Relaxed crystal structures

Sc2Ge2Te5 (R-3m), relaxed in r2SCAN+rVV10:
{"group": "R-3m", "cell": {"a": 4.167, "c": 53.145}, "sites": [["Sc", "6c", 0, 0, 0.1011], ["Ge", "6c", 0, 0, 0.3654], ["Te", "3a", 0, 0, 0], ["Te", "6c", 0, 0, 0.2682], ["Te", "6c", 0, 0, 0.4625]]}

Sc2Ge2Te5 (C2/m), relaxed in r2SCAN+rVV10:
{"group": "C2/m", "cell": {"a": 14.058, "b": 4.153, "c": 10.183, "beta": 119.39}, "sites": [["Sc", "4i", 0.2005, 0, 0.8126], ["Ge", "4i", 0.61, 0, 0.4152], ["Te", "2c", 0, 0, 0.5], ["Te", "4i", 0.6029, 0, 0.9019], ["Te", "4i", 0.2023, 0, 0.2994]]}

Sc2Ge2Te5 (Cm), relaxed in r2SCAN+rVV10:
{"group": "Cm", "cell": {"a": 7.179, "b": 12.433, "c": 34.631, "beta": 93.9}, "sites": [["Sc", "2a", 0, 0, 0], ["Te", "2a", 0.3499, 0, 0.0462], ["Te", "4b", 0.349, 0.3332, 0.0469], ["Sc", "2a", 0.6995, 0, 0.0959], ["Sc", "4b", 0.6986, 0.3354, 0.0958], ["Te", "2a", 0.05, 0, 0.1449], ["Te", "4b", 0.0472, 0.3341, 0.1441], ["Sc", "2a", 0.3993, 0, 0.1937], ["Te", "2a", 0.7475, 0, 0.2405], ["Te", "4b", 0.7497, 0.3339, 0.2413], ["Sc", "2a", 0.099, 0, 0.2901], ["Sc", "4b", 0.0982, 0.3353, 0.2901], ["Te", "2a", 0.4495, 0, 0.3393], ["Te", "4b", 0.447, 0.3342, 0.3383], ["Sc", "2a", 0.7982, 0, 0.3879], ["Te", "2a", 0.1462, 0, 0.4353], ["Te", "4b", 0.1483, 0.3338, 0.4353], ["Sc", "2a", 0.4985, 0, 0.4841], ["Sc", "4b", 0.4962, 0.3342, 0.4841], ["Te", "2a", 0.8465, 0, 0.5337], ["Te", "4b", 0.8463, 0.3334, 0.5328], ["Ge", "2a", 0.1993, 0, 0.595], ["Ge", "4b", 0.2003, 0.3337, 0.595], ["Te", "2a", 0.548, 0, 0.6391], ["Te", "4b", 0.5476, 0.3335, 0.6391], ["Ge", "2a", 0.9007, 0, 0.6988], ["Ge", "4b", 0.9007, 0.3333, 0.6989], ["Te", "2a", 0.2488, 0, 0.7425], ["Te", "4b", 0.248, 0.3331, 0.7425], ["Ge", "2a", 0.5933, 0, 0.8018], ["Ge", "4b", 0.605, 0.3294, 0.8018], ["Te", "2a", 0.949, 0, 0.8465], ["Te", "4b", 0.9486, 0.3333, 0.8451], ["Ge", "2a", 0.2821, 0, 0.905], ["Ge", "4b", 0.3114, 0.3432, 0.9049], ["Te", "2a", 0.6547, 0, 0.9493], ["Te", "4b", 0.6467, 0.3358, 0.9492]]}

Sc2Ge2Te5 (P-3m1), relaxed in r2SCAN+rVV10:
{"group": "P-3m1", "cell": {"a": 8.119, "c": 36.657}, "sites": [["Sc", "1a", 0, 0, 0], ["Sc", "3e", 0.5, 0, 0], ["Te", "2d", "2/3", "1/3", 0.0458], ["Te", "6i", 0.164, 0.836, 0.0476], ["Sc", "2d", "1/3", "2/3", 0.0908], ["Te", "2c", 0, 0, 0.1415], ["Te", "6i", 0.5013, 0.4987, 0.1385], ["Sc", "2d", "2/3", "1/3", 0.1828], ["Sc", "6i", 0.1687, 0.8313, 0.1854], ["Te", "2d", "1/3", "2/3", 0.2331], ["Te", "6i", 0.8273, 0.1727, 0.2336], ["Sc", "2c", 0, 0, 0.2683], ["Te", "2d", "2/3", "1/3", 0.3249], ["Te", "6i", 0.1633, 0.8367, 0.3255], ["Ge", "2d", "1/3", "2/3", 0.3652], ["Ge", "6i", 0.831, 0.169, 0.3659], ["Ge", "2c", 0, 0, 0.4152], ["Ge", "6i", 0.5008, 0.4992, 0.4154], ["Te", "2d", "2/3", "1/3", 0.4557], ["Te", "6i", 0.1669, 0.8331, 0.4551]]}

Sc2Ge2Te5 (C2/m), relaxed in r2SCAN+rVV10:
{"group": "C2/m", "cell": {"a": 14.003, "b": 4.102, "c": 10.62, "beta": 121.35}, "sites": [["Ge", "4i", 0.1889, 0, 0.8175], ["Sc", "4i", 0.6071, 0, 0.4035], ["Te", "2c", 0, 0, 0.5], ["Te", "4i", 0.5951, 0, 0.8966], ["Te", "4i", 0.1961, 0, 0.3047]]}

Sc2Ge2Te5 (C2/m), relaxed in r2SCAN+rVV10:
{"group": "C2/m", "cell": {"a": 7.195, "b": 12.556, "c": 17.173, "beta": 98.18}, "sites": [["Sc", "4g", 0, 0.1645, 0], ["Sc", "8j", 0.1034, 0.3348, 0.8055], ["Ge", "4i", 0.3008, 0, 0.3984], ["Ge", "8j", 0.2022, 0.1681, 0.6016], ["Te", "2c", 0, 0, 0.5], ["Te", "4h", 0, 0.3337, 0.5], ["Te", "4i", 0.1962, 0, 0.0985], ["Te", "4i", 0.4087, 0, 0.7043], ["Te", "8j", 0.1025, 0.1725, 0.2964], ["Te", "8j", 0.1986, 0.3297, 0.0977]]}

Sc2Ge2Te5 (Pm), relaxed in r2SCAN+rVV10:
{"group": "Pm", "cell": {"a": 7.158, "b": 4.134, "c": 17.631, "beta": 97.69}, "sites": [["Sc", "1a", 0, 0, 0], ["Sc", "1b", 0.5177, 0.5, 0.0001], ["Te", "1a", 0.7121, 0, 0.0975], ["Te", "1b", 0.2103, 0.5, 0.0967], ["Ge", "1a", 0.4058, 0, 0.1985], ["Te", "1a", 0.1173, 0, 0.3002], ["Te", "1b", 0.6179, 0.5, 0.2957], ["Sc", "1a", 0.8152, 0, 0.3958], ["Sc", "1b", 0.3192, 0.5, 0.3952], ["Te", "1a", 0.5199, 0, 0.4915], ["Te", "1b", 1.0147, 0.5, 0.4942], ["Ge", "1a", 0.1909, 0, 0.6112], ["Ge", "1b", 0.7222, 0.5, 0.6174], ["Te", "1a", 0.9146, 0, 0.7039], ["Te", "1b", 0.4092, 0.5, 0.701], ["Ge", "1a", 0.573, 0, 0.803], ["Te", "1a", 0.309, 0, 0.9041], ["Te", "1b", 0.8147, 0.5, 0.9002]]}

Sc2Ge2Te5 (P1), relaxed in r2SCAN+rVV10:
{"group": "P1", "cell": {"a": 7.179, "b": 7.179, "c": 34.635, "alpha": 92, "beta": 91.99, "gamma": 120.01}, "sites": [["Sc", "1a", 0, 0, 0], ["Te", "1a", 0.3495, 0.3489, 0.0469], ["Te", "1a", 0.0154, 0.6808, 0.0462], ["Te", "1a", 0.682, 0.0151, 0.0469], ["Sc", "1a", 0.7028, 0.7003, 0.0958], ["Sc", "1a", 0.3614, 0.0296, 0.0958], ["Sc", "1a", 0.0322, 0.3642, 0.0958], ["Te", "1a", 0.0488, 0.0464, 0.1449], ["Te", "1a", 0.7167, 0.3823, 0.1441], ["Te", "1a", 0.3799, 0.7142, 0.1441], ["Sc", "1a", 0.0646, 0.7296, 0.1937], ["Te", "1a", 0.7474, 0.7449, 0.2406], ["Te", "1a", 0.4122, 0.0773, 0.2413], ["Te", "1a", 0.08, 0.4134, 0.2412], ["Sc", "1a", 0.0946, 0.0911, 0.2901], ["Sc", "1a", 0.7653, 0.4324, 0.2901], ["Sc", "1a", 0.429, 0.7617, 0.2901], ["Te", "1a", 0.4472, 0.4462, 0.3383], ["Te", "1a", 0.1112, 0.7783, 0.3393], ["Te", "1a", 0.779, 0.1095, 0.3383], ["Sc", "1a", 0.7947, 0.7946, 0.3879], ["Te", "1a", 0.1422, 0.1428, 0.4353], ["Te", "1a", 0.8099, 0.4782, 0.4353], ["Te", "1a", 0.4781, 0.8105, 0.4353], ["Sc", "1a", 0.4948, 0.4953, 0.4841], ["Sc", "1a", 0.1583, 0.8269, 0.4841], ["Sc", "1a", 0.8264, 0.1586, 0.4841], ["Te", "1a", 0.8432, 0.8436, 0.5337], ["Te", "1a", 0.5095, 0.1766, 0.5328], ["Te", "1a", 0.1762, 0.51, 0.5328], ["Ge", "1a", 0.1965, 0.197, 0.595], ["Ge", "1a", 0.8638, 0.5316, 0.595], ["Ge", "1a", 0.5311, 0.8643, 0.595], ["Te", "1a", 0.5455, 0.546, 0.6391], ["Te", "1a", 0.2116, 0.8791, 0.6391], ["Te", "1a", 0.8786, 0.2122, 0.6391], ["Ge", "1a", 0.8987, 0.8993, 0.6988], ["Ge", "1a", 0.5654, 0.2327, 0.6989], ["Ge", "1a", 0.232, 0.566, 0.6989], ["Te", "1a", 0.2473, 0.2479, 0.7425], ["Te", "1a", 0.9134, 0.5801, 0.7425], ["Te", "1a", 0.5795, 0.914, 0.7425], ["Ge", "1a", 0.5921, 0.5927, 0.8018], ["Ge", "1a", 0.2746, 0.934, 0.8018], ["Ge", "1a", 0.9334, 0.2751, 0.8018], ["Te", "1a", 0.9483, 0.9489, 0.8465], ["Te", "1a", 0.6146, 0.2819, 0.8451], ["Te", "1a", 0.2812, 0.6152, 0.8451], ["Ge", "1a", 0.2816, 0.2822, 0.905], ["Ge", "1a", 0.968, 0.6549, 0.905], ["Ge", "1a", 0.6545, 0.9687, 0.9049], ["Te", "1a", 0.6544, 0.6553, 0.9492], ["Te", "1a", 0.3113, 0.9837, 0.9492], ["Te", "1a", 0.9829, 0.3116, 0.9493]]}

Sc2Ge2Te5 (P21/m), relaxed in r2SCAN+rVV10:
{"group": "P2_1/m", "cell": {"a": 7.133, "b": 4.075, "c": 36.426, "beta": 94.24}, "sites": [["Sc", "2e", 0.1217, 0.25, 0.0956], ["Sc", "2e", 0.1336, 0.25, 0.1968], ["Sc", "2e", 0.3201, 0.25, 0.7063], ["Sc", "2e", 0.3332, 0.25, 0.8079], ["Ge", "2e", 0.542, 0.25, 0.3705], ["Ge", "2e", 0.5959, 0.25, 0.5257], ["Ge", "2e", 0.7428, 0.25, 0.9836], ["Ge", "2e", 0.909, 0.25, 0.4752], ["Te", "2e", 0.0032, 0.25, 0.7565], ["Te", "2e", 0.0673, 0.25, 0.947], ["Te", "2e", 0.2219, 0.25, 0.4341], ["Te", "2e", 0.2734, 0.25, 0.5649], ["Te", "2e", 0.445, 0.25, 0.056], ["Te", "2e", 0.5016, 0.25, 0.2396], ["Te", "2e", 0.6475, 0.25, 0.6673], ["Te", "2e", 0.7015, 0.25, 0.8508], ["Te", "2e", 0.8036, 0.25, 0.1454], ["Te", "2e", 0.8677, 0.25, 0.3362]]}
